Relaxed surfaces of Sr3Mn2O6 (I4/mmm)

Miller indices refer to the conventional cell with roughly a = 3.8 Å, c = 20.2 Å. A slab's termination, or an adsorbate's site, needn't be the most stable one. Unless it was free, the lattice is the bulk crystal's, which may come from another functional.

A (101) slab (12 Mn, 36 O and 18 Sr atoms), relaxed in r2SCAN:
66
Lattice="7.5852 0 0 -1.8963 10.3581 0 0 0 25.9538" pbc="T T F"
O 0 2.299 7.57
O 3.793 2.299 7.57
Mn 1.896 2.657 7.767
Mn 5.689 2.657 7.767
O 1.895 4.331 8.361
O 5.688 4.331 8.361
Sr 1.897 6.705 8.8
Sr 5.69 6.705 8.8
O 0 8.562 8.878
O 3.793 8.562 8.878
Sr 0 0.039 9.116
Sr 3.793 0.039 9.116
O 1.896 1.596 9.543
O 5.689 1.596 9.543
Sr 0 3.675 10.022
Sr 3.793 3.675 10.022
O 0.001 6.134 10.397
O 3.794 6.134 10.397
Mn 0 8.16 10.726
Mn 3.793 8.16 10.726
O 1.897 8.388 10.771
O 5.689 8.388 10.771
O 0 1.309 11.387
O 3.793 1.309 11.387
Mn 1.896 1.528 11.437
Mn 5.689 1.528 11.437
O 1.896 3.542 11.841
O 5.689 3.542 11.841
Sr 1.896 6.021 12.345
Sr 5.689 6.021 12.345
O 0 7.98 12.665
O 3.793 7.98 12.665
Sr 1.896 9.664 12.977
Sr 5.689 9.664 12.977
O 1.896 0.99 13.289
O 5.689 0.99 13.289
Sr 0 2.949 13.609
Sr 3.793 2.949 13.609
O 0 5.428 14.113
O 3.793 5.428 14.113
Mn 0 7.441 14.517
Mn 3.793 7.441 14.517
O 1.896 7.66 14.567
O 5.689 7.66 14.567
O 0 0.582 15.183
O 3.793 0.582 15.183
Mn 1.896 0.809 15.228
Mn 5.689 0.809 15.228
O 1.895 2.835 15.557
O 5.688 2.835 15.557
Sr 1.896 5.295 15.931
Sr 5.689 5.295 15.931
O 0 7.373 16.411
O 3.793 7.373 16.411
Sr 1.896 8.931 16.838
Sr 5.689 8.931 16.838
O 1.896 0.408 17.076
O 5.689 0.408 17.076
Sr 0 2.264 17.154
Sr 3.792 2.264 17.154
O 0.001 4.638 17.593
O 3.794 4.638 17.593
Mn 0 6.312 18.186
Mn 3.793 6.312 18.186
O 1.897 6.67 18.383
O 5.689 6.67 18.383

A (316) slab (20 Mn, 60 O and 30 Sr atoms, net moment 4 μB), relaxed in r2SCAN:
110
Lattice="11.8176 0 0 -4.8687 10.9607 0 0 0 28.7877" pbc="T T F"
Mn -1.132 5.306 7.886
O -2.62 6.494 7.946
O 0.614 5.348 8.527
Mn -2.939 8.021 8.913
Sr 7.582 4.801 9.207
O 10.022 3.918 9.271
O 5.095 5.708 9.327
O -4.119 9.441 9.284
Sr 2.578 6.389 9.35
Sr 0.789 3.152 9.589
O -1.404 8.467 9.749
Mn 0.12 0.037 10.094
O 10.743 1.466 10.277
O 5.824 3.485 10.417
O 2.992 4.081 10.389
O 8.024 6.858 10.422
Sr 5.742 7.875 10.356
O 3.234 8.701 10.385
O 1.625 0.911 10.642
Sr 0.672 9.429 10.574
Mn 4.631 4.717 10.765
Sr -1.02 6.131 10.753
Mn 9.89 3.098 10.955
O 1.112 7.078 11.416
Sr 3.847 1.752 11.537
O 8.735 4.532 11.502
O 6.216 10.005 11.541
Sr 3.888 10.952 11.451
O 6.298 0.747 11.562
O 3.97 6.391 11.573
O -0.17 3.872 11.755
Sr -2.846 9.226 11.779
Mn 2.879 7.861 12.052
Mn 7.998 6.184 12.173
O -0.725 10.155 12.544
O 9.373 2.162 12.601
Sr 6.943 3.043 12.583
O 4.545 3.978 12.701
Sr 1.962 4.831 12.692
O 6.886 7.673 12.659
O 2.155 9.482 12.734
Sr 0.157 1.449 12.861
O -2.06 6.98 12.889
Mn 1.037 10.958 13.209
Mn 6.156 9.311 13.306
O 2.337 2.341 13.665
O 7.524 5.301 13.782
Sr 5.127 6.201 13.804
Sr 0.11 7.916 13.798
O 5.038 10.784 13.776
O 5.167 1.652 13.866
Sr -1.68 4.494 13.925
O 2.733 7.109 13.851
O -3.901 10.106 13.979
Mn 9.205 1.465 14.426
Mn 4.085 3.125 14.362
O 0.505 5.445 14.809
Sr 3.152 0.097 14.862
O 8.122 2.938 14.921
O 5.688 8.442 14.937
O 3.382 4.767 15.012
Sr 8.31 7.635 14.989
Sr 3.294 9.35 14.983
O 0.897 10.25 15.005
O -0.865 2.25 15.122
Mn 2.265 6.24 15.482
Mn 7.384 4.593 15.579
Sr 1.315 3.141 15.926
O -1.337 8.571 15.899
O 8.745 0.612 16.087
O 6.266 6.069 16.053
O 1.535 7.878 16.129
Sr 6.459 10.72 16.095
Sr 6.347 1.548 16.204
O 3.916 2.428 16.187
O 9.146 5.397 16.243
Mn 0.423 9.367 16.615
Mn 5.542 7.69 16.735
O 1.642 0.719 17.032
Sr -0.551 6.325 17.009
O 6.991 3.844 17.226
O 2.204 5.546 17.246
O 4.451 9.161 17.215
O 4.554 0.059 17.286
Sr 9.443 2.839 17.251
Sr 4.533 4.599 17.336
O 7.308 8.473 17.371
Mn 3.4 1.492 17.832
Sr -2.377 9.42 18.034
Mn 3.79 10.834 18.023
O -0.153 3.68 18.145
Sr 7.748 6.122 18.213
O 10.298 0.51 18.399
O 7.465 1.105 18.371
O 5.187 6.85 18.403
Sr 2.679 7.676 18.431
O 0.397 8.694 18.366
O 2.546 3.124 18.511
Mn 1.351 4.553 18.694
O -1.992 7.084 19.038
Sr 0.683 1.439 19.199
Sr 5.843 9.163 19.437
O 3.268 0.672 19.517
O 0.722 6.11 19.504
O 3.326 9.843 19.461
Sr 0.839 10.75 19.581
Mn -0.458 7.53 19.874
O -4.01 10.203 20.26
O -0.777 9.057 20.841
Mn -2.265 10.245 20.902

A (001) slab (8 Mn, 24 O and 12 Sr atoms), relaxed in r2SCAN:
44
Lattice="5.3635 0 0 0 5.3636 0 0 0 33.5252" pbc="T T F"
O 0 0 7.728
O 2.682 2.682 7.728
Sr 2.682 0 7.954
Sr 0 2.682 7.954
Mn 0 0 9.701
Mn 2.682 2.682 9.701
O 1.341 1.341 9.939
O 4.023 1.341 9.939
O 1.341 4.023 9.939
O 4.023 4.023 9.939
Sr 2.682 0 11.676
Sr 0 2.682 11.676
O 1.341 1.341 13.397
O 4.023 1.341 13.397
O 1.341 4.023 13.397
O 4.023 4.023 13.397
Mn 0 0 13.642
Mn 2.682 2.682 13.642
Sr 2.682 0 15.417
Sr 0 2.682 15.417
O 0 0 15.643
O 2.682 2.682 15.643
O 2.682 0 17.882
O 0 2.682 17.882
Sr 0 0 18.108
Sr 2.682 2.682 18.108
Mn 2.682 0 19.883
Mn 0 2.682 19.883
O 1.341 1.341 20.128
O 4.023 1.341 20.128
O 1.341 4.023 20.128
O 4.023 4.023 20.128
Sr 0 0 21.849
Sr 2.682 2.682 21.849
O 1.341 1.341 23.586
O 4.023 1.341 23.586
O 1.341 4.023 23.586
O 4.023 4.023 23.586
Mn 2.682 0 23.824
Mn 0 2.682 23.824
Sr 0 0 25.572
Sr 2.682 2.682 25.572
O 2.682 0 25.797
O 0 2.682 25.797

A (314) slab (20 Mn, 60 O and 30 Sr atoms), relaxed in r2SCAN:
110
Lattice="10.5303 0 0 1.366 11.9152 0 0 0 27.3377" pbc="T T F"
Mn 2.962 10.143 7.807
O 1.909 8.596 7.994
O 1.721 2.666 8.291
Sr 9.921 1.454 8.398
Sr 3.686 4.314 8.379
O 4.681 10.538 8.35
O 9.146 11.527 8.678
O 6.042 4.239 8.91
Mn 2.124 7.028 8.931
Sr 6.946 10.078 8.898
O 9.574 3.847 9.039
O 1.586 5.312 9.234
Mn 7.785 3.797 9.266
O 3.899 6.753 9.314
O 1.968 11.29 9.253
Sr 2.949 0.823 9.444
Sr 10.546 9.61 9.439
O 7.824 1.952 9.73
O 8.408 8.071 9.735
Mn 1.213 3.463 9.868
O 5.407 0.461 10.015
Sr 6.207 6.519 10.09
Mn 7.175 0.324 10.204
O 0.612 1.692 10.533
Sr 9.886 6.024 10.516
O 1.22 7.71 10.535
O 3.255 3.241 10.557
Sr 3.665 9.237 10.606
O 7.818 4.621 10.986
O 6.011 8.966 11.035
O 8.538 10.48 10.955
Mn 1.862 11.832 11.113
Sr 5.574 2.953 11.207
Mn 7.994 8.706 11.456
O 1.292 10.093 11.628
O 3.841 11.591 11.642
O 0.67 4.179 11.669
Sr 2.905 5.637 11.674
Sr 9.189 2.599 11.849
O 7.164 0.999 12.112
O 7.874 6.938 12.133
O 5.332 5.461 12.231
Mn 1.151 8.311 12.313
Sr 6.274 11.318 12.348
Sr 2.226 2.168 12.731
Mn 7.299 5.222 12.705
O 10.47 0.584 12.843
O 3.153 8.091 12.787
O 11.135 6.565 12.85
Sr 9.834 10.944 13.074
O 7.176 3.411 13.318
O 7.834 9.351 13.307
O 4.648 1.868 13.369
Sr 5.584 7.804 13.448
Mn 11.022 4.778 13.484
Mn 6.624 1.649 13.854
Sr 2.897 10.538 13.89
O 10.47 3.016 14.02
O 2.467 4.559 13.969
O 11.178 8.991 14.03
Sr 9.177 7.398 14.264
O 7.175 5.843 14.495
O 7.877 11.777 14.488
Mn 10.346 1.205 14.633
Sr 4.89 4.259 14.607
O 5.329 10.251 14.551
Sr 2.208 7.025 14.99
Mn 7.33 10.031 15.025
O 1.783 0.966 15.107
O 10.482 5.428 15.225
O 11.137 11.404 15.205
Sr 8.456 3.828 15.488
Sr 4.21 0.79 15.663
O 6.446 2.248 15.669
O 4.64 6.751 15.696
O 7.19 8.249 15.709
Mn 11.017 9.636 15.882
Sr 1.542 3.474 16.131
Mn 6.619 6.51 16.225
O 2.47 9.376 16.303
O 9.828 1.806 16.351
O 10.474 7.863 16.382
Sr 4.816 9.105 16.731
Sr 7.759 0.403 16.821
O 3.86 3.186 16.781
O 6.503 4.735 16.804
O 7.261 10.632 16.803
Mn 10.471 6.103 17.134
Sr 2.274 11.823 17.248
O 1.708 5.966 17.323
Mn 5.902 2.964 17.47
O 9.822 4.475 17.608
O 10.604 10.272 17.603
Sr 4.166 5.604 17.893
Sr 8.466 8.732 17.899
O 4.582 11.589 18.023
O 5.53 1.115 18.104
Mn 9.86 2.63 18.072
O 6.513 7.052 18.084
O 8.072 2.58 18.299
O 1.074 2.188 18.428
Sr 1.536 8.264 18.44
Mn 6.358 11.314 18.406
O 9.866 6.816 18.66
Sr 7.724 4.974 18.939
Sr 3.43 2.114 18.958
O 5.394 3.761 19.047
O 3.8 7.805 18.987
O 6.573 9.746 19.344
Mn 5.52 8.199 19.53

A (312) slab (20 Mn, 60 O and 30 Sr atoms), relaxed in r2SCAN:
110
Lattice="10.5303 0 0 2.732 11.6781 0 0 0 29.2895" pbc="T T F"
O 2.188 0.404 7.796
Mn 2.912 1.913 8.356
O 11.08 10.589 8.57
O 2.877 3.824 8.755
O 4.582 1.386 8.862
Sr 10.535 0.145 9.022
Sr 6.892 0.901 8.954
Mn 3.614 5.338 9.52
O 9.099 2.249 9.601
Sr 6.36 10.931 9.71
O 5.268 4.87 10.009
O 3.546 7.185 10.009
O 8.742 10.339 10.136
O 1.876 1.492 10.164
Sr 7.609 4.358 10.244
Mn 10.584 10.099 10.194
Sr 11.226 3.623 10.344
O 9.784 5.789 10.829
Mn 4.141 8.787 10.761
O 11.502 11.61 10.917
Sr 4.286 2.694 11.012
O 5.929 8.603 10.955
O 4.044 10.668 10.977
O 6.719 2.147 11.204
O 2.607 4.883 11.308
Sr 8.291 7.99 11.332
Mn 8.723 1.729 11.388
Sr 11.934 7.019 11.585
Mn 1.852 0.798 11.854
O 10.582 9.153 11.923
O 9.273 3.448 12.013
O 3.806 0.31 12.105
Sr 4.98 6.18 12.204
O 7.375 5.693 12.388
O 1.966 2.586 12.513
O 3.296 8.452 12.507
Sr 8.957 11.526 12.482
Mn 9.364 5.259 12.584
Sr 12.596 10.594 12.82
Mn 2.534 4.314 13.094
O 8.53 1.144 13.25
O 9.927 6.958 13.268
Sr 5.659 9.799 13.345
O 4.517 3.873 13.35
O 1.313 0.211 13.635
Sr 6.951 3.319 13.639
O 2.662 6.149 13.636
O 8.066 9.203 13.553
Mn 10.044 8.761 13.788
Sr 10.527 2.472 14.038
Mn 3.224 7.843 14.3
O 9.205 4.624 14.415
O 10.583 10.483 14.358
Sr 3.574 1.633 14.481
O 5.209 7.405 14.51
O 6.004 1.057 14.779
Sr 7.639 6.829 14.809
O 2.009 3.838 14.875
O 3.362 9.657 14.932
Mn 7.989 0.619 14.989
Sr 11.216 5.99 15.251
Mn 3.902 11.379 15.501
Sr 4.262 5.143 15.65
O 8.551 2.313 15.654
O 9.9 8.252 15.654
O 5.879 10.937 15.736
O 6.696 4.589 15.939
Sr 8.286 10.341 15.945
O 1.286 1.505 16.021
O 2.684 7.318 16.039
Mn 8.679 4.148 16.195
Sr 11.879 9.546 16.469
Mn 1.85 3.203 16.706
O 7.917 0.01 16.783
O 9.247 5.876 16.777
Sr 4.989 8.614 16.808
O 3.838 2.77 16.902
Sr 6.233 2.282 17.086
O 7.408 8.152 17.185
O 1.94 5.014 17.276
Mn 9.361 7.664 17.436
O 3.363 10.987 17.367
Sr 9.81 1.443 17.705
Mn 2.49 6.733 17.902
Sr 2.922 0.472 17.957
O 8.607 3.58 17.981
O 4.494 6.315 18.085
Sr 6.927 5.768 18.278
O 9.901 9.472 18.313
O 8.016 11.537 18.334
O 2.444 8.53 18.373
O 1.43 2.673 18.46
Mn 9.805 11.353 18.529
Sr 10.518 4.839 18.945
Sr 3.605 4.104 19.045
O 9.338 6.97 19.126
Mn 3.361 10.041 19.096
O 5.203 9.801 19.153
O 7.667 1.277 19.28
O 5.945 3.592 19.28
Sr 7.585 9.209 19.579
O 2.115 6.213 19.689
Mn 7.6 3.124 19.769
Sr 4.321 7.561 20.336
Sr 11.209 8.317 20.267
O 6.632 7.077 20.427
O 8.337 4.638 20.534
O 2.865 9.551 20.719
Mn 8.301 6.549 20.934
O 9.025 8.058 21.494

A (318) slab (20 Mn, 60 O and 30 Sr atoms, net moment 4 μB), relaxed in r2SCAN:
110
Lattice="11.8176 0 0 -3.6514 11.4239 0 0 0 27.825" pbc="T T F"
O 10.627 1.152 7.914
Mn -0.841 3.027 7.915
Sr -1.47 9.795 8.636
O 0.486 4.046 8.703
O 3.439 10.525 8.849
Sr 8.193 1.323 8.945
Mn 7.56 11.177 8.906
O 7.839 9.287 9.024
O 9.466 3.591 9.178
O 1.06 0.235 9.607
Sr -0.92 5.785 9.727
O 0.528 10.329 9.651
Sr 2.508 4.712 9.821
O 5.906 1.069 9.935
Sr 5.01 9.037 9.913
O 3.986 6.802 9.994
Mn 8.209 7.698 10.002
Mn 2.221 10.718 10.076
O 8.326 5.864 10.246
O 6.183 11.336 10.22
O -1.813 8.11 10.278
Sr 3.33 1.079 10.809
Sr -0.356 2.389 10.802
Mn 8.701 4.016 10.839
O 1.085 6.51 10.796
O 4.448 3.417 11.032
O 2.767 9.056 11.003
Sr 5.77 5.574 11.13
O 8.747 2.139 11.266
O 6.87 7.92 11.285
Mn 2.877 7.204 11.422
O 1.723 3.078 11.74
O -1.385 4.528 11.826
Sr 0.243 8.814 11.778
Sr 8.302 10.293 11.833
Mn 9.203 0.404 11.954
Sr 6.314 2.036 12.169
O 3.367 5.503 12.207
O 1.467 11.169 12.154
O 7.579 4.291 12.392
O 5.683 9.992 12.429
Mn 3.485 3.653 12.59
O 11.01 0.973 12.815
O -1.354 10.901 12.785
Sr 8.939 6.551 12.899
Sr 0.756 5.269 12.954
Mn 6.172 8.265 13.062
O 3.962 1.889 13.225
O 2.096 7.647 13.232
Sr 3.284 9.868 13.326
O 8.138 0.734 13.467
O 6.325 6.412 13.454
Mn 4.071 0.044 13.672
Sr 9.504 3.022 13.825
O -0.765 7.333 13.923
O 7.969 8.819 13.902
Sr 1.351 1.706 14
Mn 6.784 4.684 14.153
O 2.717 3.995 14.358
O 0.879 9.74 14.371
Sr 3.92 6.284 14.499
O 6.893 2.84 14.6
O 5.107 8.506 14.593
Mn 1.032 7.887 14.763
Sr -1.736 9.601 14.926
Sr 6.448 10.884 14.871
O -0.155 3.756 15.01
O 8.558 5.251 15.04
Mn 7.37 1.075 15.235
O 3.276 0.437 15.433
O 1.521 6.16 15.396
O 3.837 10.65 15.618
Sr 4.541 2.692 15.656
O 5.737 4.983 15.671
Mn 1.652 4.324 15.871
O 0.422 0.2 15.999
Sr -1.098 5.859 15.992
Sr 6.961 7.338 16.047
O 9.131 1.65 16.086
Mn 4.327 8.948 16.403
O 0.333 8.232 16.54
O 2.108 2.589 16.559
Sr 1.434 10.578 16.695
O 6.407 1.311 16.793
O 4.436 7.096 16.822
Mn 2.154 0.713 16.986
Sr -0.607 2.339 17.023
Sr 7.525 3.649 17.016
O 6.119 9.643 17.029
O 9.017 8.042 17.547
O 1.021 4.816 17.605
O -1.122 10.288 17.579
Mn 4.983 5.434 17.749
Mn -1.005 8.455 17.823
O 3.218 9.35 17.831
O 4.949 3.659 17.89
Sr 2.194 7.115 17.912
Sr 8.347 0.017 18.004
Sr 8.123 10.367 18.098
O 9.795 4.493 18.218
O 6.675 5.824 18.174
O 1.389 1.138 18.648
O -0.636 6.865 18.801
Sr 2.662 3.405 18.88
Mn -0.356 4.975 18.919
O 3.765 5.627 18.976
O 10.369 0.682 19.122
Sr 8.674 6.357 19.189
Mn -0.122 1.701 19.91
O 0.228 3.577 19.911

A (110) slab (8 Mn, 24 O and 12 Sr atoms), relaxed in r2SCAN:
44
Lattice="5.3636 0 0 -2.6818 10.1831 0 0 0 26.127" pbc="T T F"
O 3.916 1.944 7.908
O -1.229 8.239 7.909
Sr 2.684 0 8.821
Mn -0.194 2.158 9.125
Sr 2.638 3.78 9.075
Sr 0.049 6.404 9.075
Mn 2.88 8.027 9.125
O 0.054 3.99 9.163
O 2.633 6.194 9.163
O 1.378 1.705 10.186
O 1.309 8.479 10.187
O 3.987 1.563 10.514
O -1.301 8.624 10.514
Sr 0.001 0.001 11.723
Mn 2.618 1.927 11.695
O 2.676 3.966 11.678
O 0.009 6.218 11.678
Mn 0.066 8.257 11.696
Sr -0.03 3.74 11.79
Sr 2.714 6.445 11.79
O 1.212 1.761 12.979
O 1.47 8.424 12.979
O 3.893 1.759 13.148
O -1.212 8.422 13.148
Sr 2.65 3.738 14.337
Sr 0.03 6.443 14.337
Sr 2.681 -0.001 14.404
Mn -0.066 1.926 14.431
O -0.009 3.965 14.449
O 2.688 6.217 14.449
Mn 2.745 8.256 14.432
O 1.301 1.559 15.613
O 1.376 8.62 15.613
O 4.055 1.704 15.94
O -1.378 8.478 15.941
Mn 2.483 2.156 17.002
O 2.731 3.989 16.964
O -0.054 6.193 16.964
Mn 0.194 8.025 17.002
Sr -0.049 3.779 17.052
Sr 2.726 6.404 17.052
Sr 5.362 0 17.306
O 1.229 1.944 18.218
O 1.447 8.239 18.219
